Relaxed structures: Pm-3n V3Sb(110) on Pnnm PtGe2(010)

3 cells of V3Sb(110) on 6 of PtGe2(010), with [1-11] along [001]; the film is strained by +3.9% and −4.0% in the plane and +0.2% along its normal. The learned potential PET-MAD placed the film on the substrate, for up to three pairs of terminations. DFT then relaxed up to 6 Å on each side of the interface, with the rest of the substrate held and the rest of the film rigid, and the same atoms of each slab alone.

The interface (48 Ge, 24 Pt, 24 Sb and 72 V atoms), relaxed in r2SCAN+rVV10:
168
Lattice="8.8156 0 0 0 11.5177 0 0 0 38.4" pbc="T T F"
Ge 0.002 4.778 6.79
Ge 2.941 4.778 6.79
Ge 5.879 4.778 6.79
Ge 0.002 10.537 6.79
Ge 2.941 10.537 6.79
Ge 5.879 10.537 6.79
Pt 1.472 2.918 7.66
Pt 4.41 2.918 7.66
Pt 7.349 2.918 7.66
Pt 1.472 8.677 7.66
Pt 4.41 8.677 7.66
Pt 7.349 8.677 7.66
Ge 0.007 0.987 8.345
Ge 2.945 0.987 8.345
Ge 5.884 0.987 8.345
Ge 0.007 6.746 8.345
Ge 2.945 6.746 8.345
Ge 5.884 6.746 8.345
Ge 1.474 3.84 9.929
Ge 4.413 3.84 9.929
Ge 7.351 3.84 9.929
Ge 1.474 9.598 9.929
Ge 4.413 9.598 9.929
Ge 7.351 9.598 9.929
Pt 0.002 0.007 10.682
Pt 2.941 0.007 10.682
Pt 5.879 0.007 10.682
Pt 0.002 5.766 10.682
Pt 2.941 5.766 10.682
Pt 5.879 5.766 10.682
Ge 1.473 1.896 11.493
Ge 4.412 1.896 11.493
Ge 7.35 1.896 11.493
Ge 1.473 7.654 11.493
Ge 4.412 7.654 11.493
Ge 7.35 7.654 11.493
Ge 5.922 4.774 12.931
Ge 2.95 4.829 12.998
Ge 8.766 4.861 12.977
Ge 2.966 10.507 13.002
Ge 0.044 10.576 13.036
Ge 5.828 10.536 13.058
Pt 7.305 2.833 13.71
Pt 1.393 2.977 13.704
Pt 7.387 8.724 13.729
Pt 4.421 2.91 13.762
Pt 1.487 8.624 13.93
Pt 4.365 8.566 13.91
Ge 2.892 1.036 14.336
Ge 6.021 6.739 14.365
Ge 8.804 0.991 14.583
Ge 8.732 6.765 14.555
Ge 5.919 0.911 14.701
Ge 2.906 6.65 14.73
Ge 1.086 4.167 15.862
Ge 4.487 4.192 15.878
Ge 6.748 3.291 16.194
Ge 1.53 9.416 16.335
Pt 7.87 5.489 16.481
Ge 3.111 0.265 16.583
Pt 5.207 6.566 16.625
Ge 4.514 9.075 16.555
Pt 7.536 0.999 16.776
Ge 7.325 9.963 16.765
Pt 2.724 5.517 17.048
Ge 1.212 2.215 17.355
Pt 5.272 11.278 17.79
Pt 0.911 11.322 17.913
Ge 7.015 7.452 18.036
Ge 2.166 7.599 18.115
Ge 3.834 3.585 18.253
Ge 8.079 3.72 18.365
V 3.11 9.864 18.532
V 6 2.142 18.702
V 5.98 5.155 18.749
V 0.275 6.042 18.714
V 0.053 8.982 18.654
V 3.079 1.297 18.802
V 4.566 7.519 19.314
V 7.474 11.366 19.436
V 6.072 9.465 19.52
V 1.597 3.716 19.57
V 0.142 1.716 19.696
V 3.072 5.644 19.736
V 4.57 0.396 20.347
V 7.511 6.976 20.427
V 1.654 10.829 20.355
V 4.602 3.174 20.523
V 1.562 8.08 20.457
V 7.415 4.264 20.583
Sb 3.834 9.433 21.215
Sb 2.363 1.768 21.345
Sb 6.769 1.75 21.324
Sb 5.252 5.677 21.334
Sb 8.215 9.472 21.278
Sb 0.863 5.622 21.362
V 0.158 0.375 22.142
V 6.04 8.09 22.146
V 6.001 10.821 22.129
V 0.147 3.155 22.181
V 3.082 4.232 22.171
V 3.059 7.031 22.173
V 1.623 9.456 22.939
V 4.563 1.776 22.974
V 7.47 5.633 22.989
V 6.015 3.701 23.093
V 0.13 7.561 23.089
V 3.094 11.345 23.075
V 7.487 1.24 23.91
V 1.613 2.311 23.917
V 1.607 5.091 23.926
V 4.548 6.161 23.915
V 4.534 8.935 23.865
V 7.491 9.992 23.879
Sb 3.814 3.7 24.756
Sb 8.22 3.702 24.756
Sb 2.343 7.542 24.756
Sb 6.753 7.54 24.756
Sb 0.875 11.379 24.756
Sb 5.281 11.381 24.756
V 3.067 1.264 25.629
V 6.029 2.3 25.628
V 6.006 5.103 25.629
V 0.152 6.139 25.628
V 0.129 8.943 25.629
V 3.091 9.978 25.628
V 1.609 3.703 26.44
V 4.547 7.542 26.44
V 7.486 11.381 26.44
V 0.138 1.783 26.542
V 3.076 5.622 26.542
V 6.015 9.461 26.542
V 4.55 0.392 27.358
V 4.543 3.177 27.36
V 7.489 4.231 27.358
V 7.481 7.016 27.36
V 1.612 8.07 27.358
V 1.604 10.855 27.36
Sb 2.337 1.782 28.2
Sb 6.755 1.785 28.198
Sb 0.878 5.625 28.198
Sb 5.276 5.621 28.2
Sb 3.817 9.464 28.198
Sb 8.214 9.461 28.2
V 0.107 0.404 29.116
V 0.169 3.165 29.12
V 3.046 4.244 29.116
V 3.107 7.004 29.12
V 5.984 8.083 29.116
V 6.046 10.843 29.12
V 4.547 1.785 29.833
V 7.486 5.624 29.833
V 1.609 9.464 29.833
V 6.011 3.704 29.962
V 0.134 7.544 29.962
V 3.072 11.383 29.962
V 7.456 1.308 30.773
V 1.632 2.261 30.776
V 1.579 5.147 30.773
V 4.571 6.1 30.776
V 4.518 8.987 30.773
V 7.509 9.939 30.776
Sb 3.797 3.672 31.694
Sb 8.23 3.737 31.695
Sb 6.735 7.511 31.694
Sb 2.353 7.576 31.695
Sb 0.858 11.35 31.694
Sb 5.291 11.415 31.695

The strained slab of Pm-3n V3Sb(110) alone (24 Sb and 72 V atoms), relaxed in r2SCAN+rVV10:
96
Lattice="8.8156 0 0 0 11.5177 0 0 0 25.92" pbc="T T F"
V 2.978 1.404 6.502
V 6.085 2.135 6.503
V 5.917 5.243 6.502
V 0.208 5.975 6.503
V 0.04 9.082 6.502
V 3.147 9.814 6.503
V 0.129 1.774 7.414
V 1.596 3.691 7.372
V 3.068 5.613 7.414
V 4.534 7.53 7.372
V 6.006 9.452 7.414
V 7.473 11.369 7.372
V 4.499 0.384 7.842
V 4.572 3.16 7.841
V 7.438 4.223 7.842
V 7.511 7 7.841
V 1.56 8.063 7.842
V 1.634 10.839 7.841
Sb 2.375 1.737 9.052
Sb 6.698 1.808 9.052
Sb 0.821 5.647 9.052
Sb 5.313 5.576 9.052
Sb 8.252 9.416 9.052
Sb 3.759 9.486 9.052
V 0.109 0.392 9.843
V 0.147 3.152 9.843
V 3.048 4.232 9.843
V 3.085 6.991 9.843
V 5.987 8.071 9.843
V 6.024 10.831 9.843
V 4.536 1.772 10.679
V 7.475 5.612 10.679
V 1.597 9.451 10.679
V 6.005 3.692 10.826
V 0.128 7.531 10.826
V 3.067 11.37 10.826
V 7.486 1.238 11.593
V 1.586 2.307 11.593
V 1.609 5.077 11.593
V 4.524 6.146 11.593
V 4.548 8.916 11.593
V 7.463 9.985 11.593
Sb 3.802 3.691 12.447
Sb 8.208 3.693 12.446
Sb 2.331 7.532 12.446
Sb 6.741 7.53 12.447
Sb 0.864 11.369 12.447
Sb 5.27 11.371 12.446
V 3.056 1.255 13.319
V 6.018 2.29 13.318
V 5.994 5.094 13.319
V 0.141 6.129 13.318
V 0.117 8.933 13.319
V 3.079 9.969 13.318
V 1.597 3.693 14.131
V 4.535 7.532 14.131
V 7.474 11.371 14.131
V 0.126 1.773 14.232
V 3.065 5.613 14.232
V 6.003 9.452 14.232
V 4.538 0.382 15.049
V 7.477 4.221 15.049
V 1.6 8.06 15.049
V 4.531 3.167 15.051
V 7.469 7.006 15.051
V 1.592 10.846 15.051
Sb 2.326 1.772 15.89
Sb 6.744 1.776 15.889
Sb 0.867 5.615 15.889
Sb 5.264 5.612 15.89
Sb 3.805 9.454 15.889
Sb 8.203 9.451 15.89
V 0.096 0.395 16.807
V 0.157 3.155 16.811
V 3.034 4.234 16.807
V 3.096 6.994 16.811
V 5.973 8.073 16.807
V 6.034 10.834 16.811
V 4.536 1.776 17.523
V 7.474 5.615 17.523
V 1.597 9.454 17.523
V 5.999 3.695 17.653
V 0.122 7.534 17.653
V 3.061 11.373 17.653
V 7.444 1.299 18.464
V 1.621 2.251 18.467
V 1.567 5.138 18.464
V 4.559 6.09 18.467
V 4.506 8.977 18.464
V 7.498 9.93 18.467
Sb 3.785 3.662 19.385
Sb 8.218 3.727 19.386
Sb 6.723 7.501 19.385
Sb 2.341 7.566 19.386
Sb 0.847 11.341 19.385
Sb 5.28 11.405 19.386
